Relaxed structures: R-3c Ga2O3(01-12) on Fm-3m MgS(100)

1 cell of Ga2O3(01-12) on 2 of MgS(100), with [01-1-1] along [001]; the film is strained by +3.9% and −2.6% in the plane and −0.4% along its normal. The learned potential PET-MAD placed the film on the substrate, for up to three pairs of terminations. DFT then relaxed up to 6 Å on each side of the interface, with the rest of the substrate held and the rest of the film rigid, and the same atoms of each slab alone.

The interface (20 Ga, 14 Mg, 30 O and 14 S atoms), relaxed in r2SCAN+rVV10:
78
Lattice="3.6629 3.6629 0 -3.6629 3.6629 0 0 0 48" pbc="T T F"
S -1.833 5.491 6.891
S 1.83 5.491 6.891
Mg -0.003 3.662 7.075
Mg 3.66 3.662 7.075
Mg 1.831 1.831 9.502
Mg 1.831 5.494 9.502
S -0.001 3.66 9.582
S -0.001 7.323 9.582
Mg 0 0 12.146
S -1.831 1.832 12.146
S 1.831 1.831 12.146
Mg 0 3.663 12.146
S 0 0 14.736
Mg -1.831 1.831 14.736
Mg 1.831 1.831 14.736
S 0 3.663 14.736
Mg 0 0 17.326
S -1.831 1.831 17.326
S 1.831 1.831 17.326
Mg 0 3.663 17.326
Mg -1.8 1.817 19.887
Mg 1.816 1.863 19.887
S -3.634 3.644 19.932
S -0.02 3.692 19.932
S 1.691 1.914 22.481
S 1.914 5.355 22.481
Mg -0.101 3.743 22.603
Mg 0.079 7.225 22.603
O -0.758 3.88 24.527
O 0.215 6.569 24.527
Ga -1.669 2.156 24.858
Ga -1.509 5.658 24.859
O 0.384 1.798 25.546
O 1.796 4.048 25.545
Ga 0.062 0.092 26.329
Ga 0.09 3.727 26.33
O -1.816 2.962 26.694
O -0.702 5.512 26.694
O 0.513 3.07 28.087
O 3.068 4.178 28.087
Ga -1.365 2.288 28.428
Ga 2.286 2.3 28.427
O -1.647 4.241 29.191
O 0.575 5.68 29.191
Ga 0.289 0.31 29.937
Ga 0.31 3.953 29.939
O -0.478 2.093 30.272
O 2.09 3.189 30.272
O -2.933 3.3 31.697
O -0.369 4.398 31.696
Ga -1.152 2.537 32.03
Ga -1.133 6.181 32.032
O 0.804 2.24 32.794
O 2.238 4.471 32.792
Ga -3.13 4.176 33.556
Ga 0.512 4.196 33.553
O -1.35 3.412 33.888
O -0.255 5.979 33.888
O -0.146 0.958 35.313
O 0.953 3.522 35.313
Ga -0.91 2.741 35.649
Ga 2.734 2.759 35.647
O -1.202 4.694 36.408
O 1.027 6.126 36.41
Ga 0.743 0.753 37.165
Ga 0.749 4.41 37.166
O -0.016 2.529 37.53
O 2.525 3.651 37.529
O -2.454 3.721 38.879
O 0.051 4.877 38.878
Ga -0.634 2.939 39.313
Ga 2.933 3.035 39.313
O -1.065 1.251 40.11
O 1.244 2.605 40.111
Ga -2.494 4.484 40.674
Ga 0.815 4.839 40.674
O -0.764 3.916 41.114
O 0.248 6.568 41.115

The strained slab of R-3c Ga2O3(01-12) alone (20 Ga and 30 O atoms), relaxed in r2SCAN+rVV10:
50
Lattice="3.6629 3.6629 0 -3.6629 3.6629 0 0 0 30.24" pbc="T T F"
O -0.868 3.821 6.823
O 0.157 6.46 6.823
Ga -1.777 2.231 7.252
Ga -1.434 5.55 7.252
O 0.442 1.805 7.813
O 1.804 4.106 7.813
Ga 0.021 0.113 8.608
Ga 0.111 3.685 8.608
O -1.835 2.984 9.05
O -0.68 5.493 9.05
O 0.523 3.065 10.386
O 3.063 4.188 10.386
Ga -1.365 2.296 10.759
Ga 2.293 2.299 10.758
O -1.641 4.243 11.525
O 0.578 5.686 11.526
Ga 0.294 0.315 12.257
Ga 0.314 3.958 12.259
O -0.473 2.098 12.592
O 2.094 3.194 12.592
O -2.928 3.305 14.017
O -0.364 4.403 14.016
Ga -1.147 2.542 14.35
Ga -1.129 6.186 14.352
O 0.809 2.245 15.114
O 2.243 4.476 15.112
Ga -3.126 4.181 15.876
Ga 0.517 4.201 15.873
O -1.346 3.417 16.208
O -0.25 5.984 16.208
O -0.141 0.963 17.633
O 0.958 3.528 17.633
Ga -0.906 2.746 17.969
Ga 2.738 2.764 17.967
O -1.197 4.699 18.728
O 1.032 6.131 18.73
Ga 0.747 0.758 19.485
Ga 0.753 4.415 19.486
O -0.012 2.534 19.85
O 2.529 3.656 19.849
O -2.45 3.726 21.199
O 0.056 4.882 21.198
Ga -0.629 2.944 21.633
Ga 2.938 3.04 21.633
O -1.06 1.256 22.43
O 1.249 2.61 22.43
Ga -2.489 4.489 22.994
Ga 0.82 4.844 22.994
O -0.76 3.921 23.434
O 0.253 6.573 23.435
